Relaxed structures from a DFT study of the aqueous cleavage of the Hf-O bond of Hf(OH)3-OY(OH)2(H2O) (a cluster model of doped or mixed HfO2) by water; 3 further explicit waters, hydrolysis

They can include metastable forms and fragments. Learned potentials proposed many of the starting structures.

The reactants' complex (15 H, 1 Hf, 11 O and 1 Y atoms, singlet), relaxed in B3LYP-D4 in a continuum of water:
28
pbc="F F F"
O 2.684 -1.548 -0.144
Y 1.113 -0.787 -1.727
O 2.339 -1.125 -3.442
O -0.299 -2.325 -1.123
O 0.76 0.827 -0.174
Hf -0.012 0.594 1.84
O -0.952 0.116 3.592
O 1.55 -0.803 2.028
O -1.62 1.726 1.105
O -0.462 0.539 -2.889
O 1.03 2.137 2.644
O -1.197 -1.225 1.017
O -2.429 1.475 -1.392
H 3.596 -1.223 -0.189
H 2.967 -0.635 -3.987
H -2.132 1.594 -0.436
H -0.162 -3.281 -1.094
H -1.605 -0.591 3.676
H 1.486 -1.504 2.692
H -2.734 2.349 -1.678
H -0.87 -1.722 0.181
H -1.225 0.908 -2.349
H -0.837 0.219 -3.724
H 0.652 3.016 2.779
H -2.36 1.911 1.701
H 2.315 -1.281 0.774
H 0.541 1.69 -0.556
H -2.14 -1.05 0.878

The products' complex (15 H, 1 Hf, 11 O and 1 Y atoms, singlet), relaxed in B3LYP-D4 in a continuum of water:
28
pbc="F F F"
O 2.537 -0.294 -0.1
Y 0.874 0.206 -1.672
O 1.67 0.409 -3.624
O 0.49 -2.115 -1.374
O 0.626 2.177 -0.728
Hf -0.56 -0.723 1.99
O -2.151 -0.942 0.635
O 1.534 -0.595 2.277
O -1.321 -1.042 3.812
O -1.47 0.185 -1.648
O -0.608 1.239 1.58
O 0.017 -2.562 1.14
O -1.808 2.92 -1.463
H 2.189 -0.43 0.851
H 1.989 1.192 -4.092
H -2.309 3.185 -0.677
H -0.215 -2.515 -1.904
H -2.43 -1.848 0.44
H 1.822 0.183 2.778
H -0.867 2.788 -1.144
H 0.828 -2.945 1.506
H -1.798 1.116 -1.618
H -1.789 -0.25 -0.792
H -0.155 1.659 0.811
H -1.848 -0.399 4.308
H 3.112 -1.052 -0.291
H 1.351 2.804 -0.6
H 0.289 -2.351 -0.403
